Relaxed structures from a DFT study of an N vacancy near the interface of Si3N4 on the polar faces of Al0.25Ga0.75N

They can include metastable forms and reference structures, such as a clean host or a free molecule. Learned potentials proposed many of the starting structures, and made any amorphous part.

A periodic cell (Al40Ga110H42N291Si100, charge +2, net moment 1 μB), relaxed in HSE06:
583
Lattice="11.0371 11.4701 0 -11.9201 11.4701 0 -0.3003 -0.2072 23.7841" pbc="T T T"
H 7.289 10.312 0.011
H -4.171 10.292 0.056
N 0.051 6.603 0.513
N -1.729 12.655 0.482
N 9.774 12.652 0.462
N -0.396 18.094 0.531
N -2.291 4.386 0.67
N -2.751 15.876 0.684
N -5.849 16.473 0.746
N 0.777 3.495 0.818
N 2.125 8.885 0.843
N -0.913 9.665 0.829
N -7.182 11.088 0.789
N 4.306 11.064 0.768
N -4.915 13.426 0.777
N 6.55 13.441 0.794
N -8.053 14.153 0.795
N 3.383 14.17 0.834
N 0.301 14.981 0.84
N 5.655 16.481 0.767
N -1.351 21.139 0.826
N 3.107 5.788 0.933
N -3.167 7.355 0.916
N -6.229 8.026 0.945
N 5.246 8.031 0.909
N -10.273 11.871 0.942
N -3.616 18.834 0.911
N 1.69 20.36 0.853
N -3.994 10.403 1.039
N 7.474 10.413 0.997
N 1.192 11.872 0.956
N 2.663 17.265 0.954
Ga 8.3 13.952 1.244
Ga -1.328 7.838 1.331
Al -2.214 10.953 1.345
Al 9.255 10.955 1.317
Ga -3.17 13.962 1.26
Ga -1.779 19.318 1.335
Al 0.413 1.659 1.358
Ga 2.599 4.077 1.441
Ga -0.51 4.846 1.384
Ga -3.634 5.553 1.444
Ga 1.796 7.034 1.367
Al 0.843 10.176 1.429
Ga 6.098 11.736 1.421
Ga 2.918 12.349 1.442
Al -0.032 13.137 1.365
Ga -6.213 14.639 1.402
Ga 5.243 14.644 1.403
Ga -0.966 16.337 1.402
Ga -4.096 17.04 1.437
Ga 1.352 18.507 1.385
Al 0.4 21.648 1.431
Al 4.759 6.261 1.452
Ga 6.988 8.626 1.541
Ga -7.575 9.316 1.514
Ga 3.902 9.319 1.496
Ga -5.359 11.735 1.46
Ga -8.566 12.361 1.465
Ga 2.137 15.556 1.461
Al 4.324 17.718 1.469
Ga -4.48 8.609 1.572
N 9.23 10.931 3.231
N 8.354 13.976 3.247
N 0.364 1.745 3.268
N -0.507 4.833 3.295
N -1.372 7.829 3.288
N 0.862 10.067 3.332
N -2.245 10.929 3.252
N -0.084 13.219 3.275
N -3.129 13.978 3.255
N -6.252 14.78 3.35
N -0.957 16.312 3.31
N -1.816 19.305 3.291
N 0.424 21.542 3.333
N 2.585 4.042 3.387
N -3.648 5.537 3.364
N 4.825 6.32 3.367
N 1.737 7.1 3.359
N 6.949 8.608 3.446
N -7.577 9.318 3.43
N 3.898 9.315 3.417
N -5.389 11.669 3.388
N 6.086 11.669 3.366
N -8.425 12.421 3.393
N 3.051 12.418 3.384
N 5.22 14.784 3.357
N 2.133 15.519 3.405
N -4.099 17.012 3.357
N 4.385 17.789 3.383
N 1.295 18.577 3.375
N -4.524 8.602 3.47
Ga -2.27 4.277 3.949
Al 3.042 5.82 3.918
Ga -0.926 9.634 3.94
Ga -10.234 11.909 3.933
Ga 1.246 11.908 3.923
Ga 9.658 12.705 3.941
Ga -4.917 13.479 3.948
Ga 6.557 13.476 3.929
Al 2.601 17.291 3.932
Ga -1.373 21.112 3.933
Ga 0.81 3.511 3.96
Ga -0.029 6.596 3.988
Ga -3.14 7.327 3.988
Al -6.26 8.068 4.028
Al 5.216 8.074 4.011
Al 2.141 8.844 3.995
Ga -4.018 10.423 3.989
Ga 7.454 10.431 3.967
Ga 4.346 11.138 4.035
Ga -1.818 12.706 3.953
Ga -8.012 14.221 3.996
Ga 3.461 14.218 3.992
Ga 0.362 14.984 3.97
Ga -2.718 15.754 3.951
Al -5.832 16.521 3.973
Al 5.65 16.516 3.98
Ga -0.474 18.073 3.997
Ga -3.59 18.808 3.974
Al 1.699 20.318 4.007
Ga -7.132 11.137 4.051
N 2.997 5.839 5.842
N -1.38 1.226 5.891
N 0.776 3.541 5.914
N -2.225 4.297 5.898
N -0.032 6.555 5.936
N -3.142 7.355 5.92
N -6.286 8.126 5.903
N 5.192 8.127 5.888
N 2.163 8.848 5.894
N -9.313 8.851 5.905
N -0.943 9.645 5.888
N -4.055 10.451 5.934
N 7.424 10.455 5.916
N -10.224 11.929 5.898
N 1.251 11.927 5.893
N -1.824 12.695 5.901
N -4.931 13.426 5.909
N 6.548 13.427 5.899
N -8.023 14.218 5.932
N 3.453 14.219 5.931
N 0.333 15.011 5.921
N -2.669 15.767 5.898
N -5.814 16.509 5.855
N 5.668 16.51 5.864
N 2.558 17.31 5.854
N -0.472 18.027 5.943
N -3.584 18.829 5.907
N -1.383 21.12 5.881
N -7.109 11.128 5.995
N 4.368 11.128 5.982
Ga -2.717 2.497 6.512
Ga 2.568 4.05 6.52
Al -0.496 4.8 6.521
Ga -3.604 5.553 6.504
Ga -6.704 6.315 6.523
Ga 4.772 6.32 6.508
Al 1.719 7.093 6.487
Ga -1.365 7.868 6.54
Ga -4.501 8.638 6.515
Ga 6.976 8.644 6.498
Al -7.583 9.361 6.534
Al 3.892 9.364 6.518
Ga 9.211 10.916 6.541
Al -5.371 11.68 6.543
Al 6.106 11.683 6.528
Ga -3.156 13.968 6.519
Ga -6.251 14.728 6.537
Ga 5.227 14.726 6.536
Ga 2.127 15.518 6.526
Al -0.937 16.27 6.524
Ga -4.046 17.028 6.493
Al 1.281 18.561 6.496
Ga -1.807 19.343 6.531
Ga 0.384 1.736 6.559
Ga -10.647 10.144 6.553
Ga 0.832 10.143 6.55
Ga -2.265 10.913 6.551
Ga -8.467 12.433 6.571
Ga 3.011 12.433 6.564
Ga -0.055 13.205 6.561
N -0.492 4.795 8.418
N -3.655 5.557 8.44
N 1.718 7.101 8.377
N 6.945 8.632 8.44
N -7.555 9.332 8.424
N 3.916 9.335 8.407
N -5.384 11.688 8.445
N 6.093 11.691 8.432
N -0.93 16.262 8.419
N -4.093 17.029 8.426
N 1.285 18.567 8.384
N 0.416 1.703 8.53
N -2.723 2.507 8.454
N 2.607 4.011 8.478
N -6.653 6.318 8.482
N 4.823 6.322 8.467
N -1.379 7.912 8.481
N -4.535 8.627 8.458
N -10.632 10.197 8.526
N 0.842 10.193 8.523
N -2.269 10.916 8.502
N 9.211 10.92 8.492
N -8.497 12.474 8.533
N 2.978 12.475 8.525
N -0.027 13.173 8.531
N -3.165 13.974 8.46
N -6.29 14.757 8.492
N 5.188 14.758 8.494
N 2.168 15.481 8.485
N -1.815 19.385 8.471
Ga -2.284 4.315 9.031
Ga -0.044 6.608 9.03
Ga -3.168 7.362 9.028
Al -6.256 8.09 9.039
Al 5.221 8.101 9.014
Ga -2.724 15.786 9.024
Al -5.814 16.511 9.037
Ga -0.482 18.076 9.021
Ga -3.608 18.836 9.008
Ga -1.394 1.241 9.107
Ga 0.836 3.522 9.123
Al -5.375 5.036 9.058
Ga 3.014 5.824 9.074
Ga -9.326 8.859 9.109
Ga 2.15 8.862 9.108
Ga -4.052 10.408 9.09
Ga 7.424 10.415 9.076
Ga -7.167 11.136 9.069
Ga 4.308 11.139 9.058
Ga -1.833 12.708 9.111
Ga -4.941 13.471 9.095
Ga 6.537 13.472 9.09
Al -8.025 14.235 9.097
Al 3.454 14.231 9.102
Ga 0.4 14.988 9.13
Ga 2.58 17.286 9.094
Ga -0.921 9.694 9.194
Al -10.203 11.93 9.171
Al 1.274 11.926 9.168
Ga -1.363 21.168 9.184
N -3.146 7.391 10.94
N -6.268 8.091 10.93
N 5.208 8.109 10.9
N -2.73 15.793 10.947
N -5.795 16.486 10.927
N -0.461 18.119 10.945
N -3.58 18.863 10.916
N -2.293 4.325 10.957
N -5.357 5.009 10.956
N 2.955 5.858 11.018
N -0.029 6.654 10.956
N 7.427 10.423 11.039
N -7.213 11.055 11.017
N 4.26 11.059 10.999
N -8.023 14.249 11
N 3.457 14.241 11.003
N 2.523 17.317 11.042
N -1.413 1.306 11.051
N 0.807 3.509 11.119
N -9.303 8.813 11.078
N 2.17 8.818 11.081
N -4.05 10.415 11.056
N -10.224 11.938 11.11
N 1.242 11.929 11.094
N -1.857 12.77 11.057
N -4.89 13.455 11.071
N 6.593 13.457 11.062
N 0.375 14.972 11.129
N -0.928 9.76 11.218
N -1.364 21.236 11.205
Ga -0.522 4.878 11.525
Ga 4.778 6.299 11.509
Ga 6.981 8.61 11.55
Ga -0.955 16.342 11.515
Al 0.346 1.724 11.644
Al -2.7 2.589 11.576
Ga -3.627 5.63 11.592
Ga -6.7 6.278 11.57
Ga -1.393 7.91 11.618
Ga -4.501 8.605 11.582
Al -7.557 9.269 11.602
Al 3.919 9.28 11.591
Ga -5.45 11.637 11.603
Ga 6.019 11.645 11.586
Al -0.092 13.185 11.648
Al -3.137 14.059 11.57
Ga -6.252 14.722 11.611
Ga 5.223 14.704 11.627
Ga -4.064 17.102 11.569
Ga -1.825 19.379 11.591
Ga 2.585 4.077 11.748
Al 1.66 7.084 11.675
Ga 9.125 11.037 11.742
Ga 3.032 12.445 11.701
Ga -8.43 12.454 11.688
Al 1.226 18.547 11.668
Ga -2.351 11.032 11.752
Ga 2.159 15.532 11.78
Ga -10.54 10.122 11.856
Ga 0.933 10.129 11.868
H 0.222 1.54 13.224
H -0.208 12.978 13.227
H 3.282 12.605 13.291
H -8.066 12.656 13.302
N -2.555 2.965 13.384
N 4.998 6.156 13.398
N 6.975 8.304 13.442
N -5.837 11.464 13.44
N 5.64 11.495 13.42
N -2.978 14.432 13.374
N -1.129 16.68 13.442
N -0.702 5.219 13.455
N -3.42 5.793 13.515
N -6.474 6.117 13.477
N -1.513 7.836 13.52
N -4.516 8.314 13.486
N -3.853 17.255 13.485
N 0.949 18.631 13.542
N -1.933 19.293 13.486
N 2.909 4.326 13.624
N 1.371 7.171 13.552
N -7.433 8.693 13.564
N 4.038 8.719 13.552
N 5.121 14.615 13.734
N -6.37 14.659 13.711
N 2.508 15.75 13.661
N -9.9 9.838 13.812
N 1.543 9.847 13.834
N -2.928 11.487 13.833
N 8.562 11.491 13.798
Si -2.345 4.584 13.932
H -0.035 4.556 13.871
H -7.228 9.633 13.938
H 4.239 9.655 13.936
H -5.404 14.917 13.935
H 6.093 14.861 13.95
H -0.468 16.012 13.865
Si -2.774 16.054 13.914
Si -3.107 7.434 14.035
Si 5.477 7.651 14.019
Si -3.533 18.896 13.99
Si -0.236 6.858 14.118
Si -6.005 7.631 14.057
Si -7.412 16.193 14.138
Si -0.661 18.316 14.095
Si 4.106 16.124 14.219
H 0.437 2.677 14.277
Si 2.363 8.366 14.31
H 9.302 10.999 14.344
H -0.001 14.123 14.294
Si 1.935 19.817 14.309
H -2.183 10.998 14.377
Si -6.366 12.839 14.385
Si 5.145 12.826 14.443
Si -4.547 11.226 14.528
Si 6.942 11.203 14.481
Si -3.094 13.215 14.551
Si 8.376 13.208 14.557
N 0.547 3.399 15.001
N 0.102 14.865 14.997
Si 2.158 3.942 15.098
Si -10.585 10.614 15.094
Si 0.861 10.607 15.133
N -4.693 12.906 15.119
N 6.802 12.868 15.146
Si 1.723 15.375 15.117
N -10.4 12.292 15.349
N 1.052 12.278 15.41
N -1.252 22.142 15.511
N -2.285 4.33 15.599
N -0.841 10.658 15.559
N -2.721 15.81 15.583
N 5.678 7.676 15.736
N -8.545 14.25 15.654
N 2.909 14.219 15.722
N -3.458 19.344 15.699
N -1.395 1.849 15.756
N -5.81 7.717 15.775
N -3.051 7.89 15.759
N 6.58 10.193 15.785
N -7.281 11.995 15.772
N 4.202 11.952 15.769
N -1.846 13.322 15.764
N -0.819 18.271 15.848
N 4.632 4.955 15.854
N -0.412 6.799 15.876
N -4.906 10.282 15.906
Si -0.874 3.466 16.009
N -8.678 8.045 16.018
N 2.787 8.056 16.006
Si -1.318 14.938 16.005
N 4.258 16.305 15.957
Si -0.105 0.83 16.098
Si -8.904 12.688 16.086
Si 2.563 12.655 16.149
H -2.436 5.121 16.207
Si -0.578 12.287 16.151
H -2.874 16.605 16.185
N 1.5 16.726 16.247
N 1.921 5.243 16.28
Si 7.029 8.603 16.275
Si -4.475 8.653 16.328
H -5.3 13.759 16.607
Si 4.361 7.953 16.727
N -10.21 10.033 16.735
Si -7.329 14.926 16.669
Si -2.098 19.083 16.711
Si -1.695 7.589 16.768
Si -7.123 7.941 16.779
N 1.238 10.019 16.777
Si -6.319 10.916 16.806
Si 5.257 10.877 16.767
H 5.958 13.531 16.936
Si 4.081 14.813 16.851
Si 3.422 5.428 17.042
Si 0.463 5.752 17.006
Si 2.99 16.865 17.047
Si 0.044 17.224 16.989
Si -0.817 21.696 17.127
Si -0.411 10.211 17.179
N -5.975 14.148 17.291
Si -9.009 9.15 17.428
Si 2.489 9.17 17.445
N -7.293 9.602 17.421
N 4.225 9.589 17.37
N -0.42 4.2 17.462
N -0.858 15.678 17.454
N 5.234 13.829 17.595
H -5.077 17.555 17.649
H -4.661 6.046 17.69
N -9.314 12.798 17.739
N -0.117 0.343 17.838
N -1.247 8.934 17.812
N 2.134 12.826 17.796
N -1.615 20.407 17.769
N 4.048 6.723 17.943
N -0.66 11.796 17.89
N -2.479 17.941 17.91
N 3.618 3.994 18.01
N -2.071 6.414 17.957
N 7.09 8.774 17.998
N 6.397 11.59 18.028
H -10.045 12.17 18.048
N 3.618 18.159 17.975
N -4.525 8.842 18.062
N 3.043 15.486 18.077
N -5.427 11.678 18.248
H 1.58 12.089 18.204
N 0.595 6.75 18.434
N 0.178 18.226 18.42
H 8.34 13.59 18.476
Si -3.542 5.963 18.647
Si -3.948 17.528 18.593
Si 7.377 10.371 18.72
Si -9.072 14.15 18.716
Si -4.322 10.431 18.841
Si -5.912 13.282 18.754
Si 2.223 14.195 18.807
Si -1.412 3.877 18.899
Si -1.852 15.375 18.884
N -1.821 2.199 18.984
Si 5.452 12.728 19.008
N -2.318 13.71 19.028
N -3.11 4.413 19.216
Si -0.892 6.477 19.243
N -9.344 8.807 19.179
N 2.096 8.845 19.186
N -3.512 16.002 19.209
Si -1.334 17.994 19.213
Si -1.085 0.69 19.262
N 8.999 10.683 19.336
Si -1.632 12.157 19.294
N -2.659 10.69 19.391
Si -1.45 9.289 19.502
H -3.231 13.752 19.474
Si -1.803 20.775 19.464
Si -5.012 8.078 19.571
Si 6.505 8.144 19.56
N -7.64 13.53 19.631
Si 4.271 6.323 19.656
Si 3.81 17.576 19.66
Si 1.595 7.269 19.773
N 4.515 11.388 19.798
N 0.842 14.473 19.833
Si 1.173 18.692 19.778
N 1.624 3.012 19.884
N -0.47 4.917 19.916
N -0.97 16.462 19.912
N 3.369 13.738 19.979
N 4.996 16.289 20.022
N -6.495 16.421 20.02
N 2.58 5.871 20.1
N -3.982 6.848 20.083
N 4.9 7.942 20.114
N -5.332 14.128 20.137
N 2.106 17.269 20.129
N -4.42 18.331 20.081
N -6.586 7.704 20.233
N -1.582 7.743 20.174
N 6.652 9.766 20.162
N 5.976 13.891 20.245
N -2.01 19.257 20.16
Si -4.363 3.996 20.3
N -5.065 9.724 20.258
N -9.635 11.759 20.32
Si -4.776 15.776 20.311
N -0.084 9.887 20.424
Si -9.744 10.028 20.364
Si 1.68 10.05 20.424
N 1.66 11.771 20.361
N -0.434 21.378 20.398
Si 1.231 4.646 20.459
Si 0.667 16.095 20.473
Si 4.776 9.751 20.643
Si -7.958 12.046 20.566
Si -6.912 14.829 20.554
Si 4.473 14.762 20.64
Si 3.3 12.17 20.652
Si 1.239 1.561 20.887
Si 0.648 13.046 20.914
H -0.785 22.187 20.923
N -0.4 0.949 20.955
Si -6.717 9.226 21.021
H -0.426 10.697 20.955
N -0.981 12.368 21.029
Si -2.779 7.325 21.31
H 0.132 8.183 21.34
Si -3.214 18.85 21.313
H -0.274 19.673 21.335
N 0.698 7.336 21.383
N 0.277 18.82 21.392
N -8.297 9.818 21.525
N 3.127 9.887 21.51
Si -4.232 10.049 21.808
Si 7.267 10.093 21.762
N -4.12 4.284 22.032
N 7.975 11.739 21.989
N -3.291 8.706 22.131
N -3.606 11.708 22.077
N -4.59 15.892 22.054
N 0.827 4.789 22.165
N -1.916 5.984 22.188
N 8.202 8.74 22.165
N 5.53 10.154 22.24
H 7.169 12.324 22.233
N -7.72 12.377 22.238
N -7.409 15.042 22.172
N 0.317 16.277 22.183
N -2.366 17.501 22.203
N 3.604 12.393 22.326
N 4.074 15.078 22.279
Si -1.629 1.239 22.379
N 1.721 2.228 22.4
N -1.337 3.009 22.371
H -5.997 6.097 22.38
H 5.323 6.111 22.385
N -5.958 9.95 22.437
Si -2.132 12.7 22.413
N 1.202 13.745 22.398
N -1.842 14.49 22.389
Si -0.143 6.196 22.481
H -4.368 12.223 22.538
Si -0.602 17.697 22.497
Si -2.507 4.368 22.686
Si -2.964 15.886 22.706
Si 4.045 10.818 22.805
Si -6.197 16.221 22.785
Si 5.33 16.182 22.802
Si 0.408 3.311 22.882
Si -7.392 10.816 22.855
Si -8.461 13.823 22.871
Si 2.963 13.86 22.901
Si -0.091 14.801 22.904
H 1.894 8.675 23.608
H -1.245 9.455 23.591
H 1.444 20.13 23.618
H -1.696 20.915 23.588
H -3.533 7.302 23.692
H -6.482 7.863 23.714
H 4.971 7.879 23.675
H -3.968 18.793 23.687
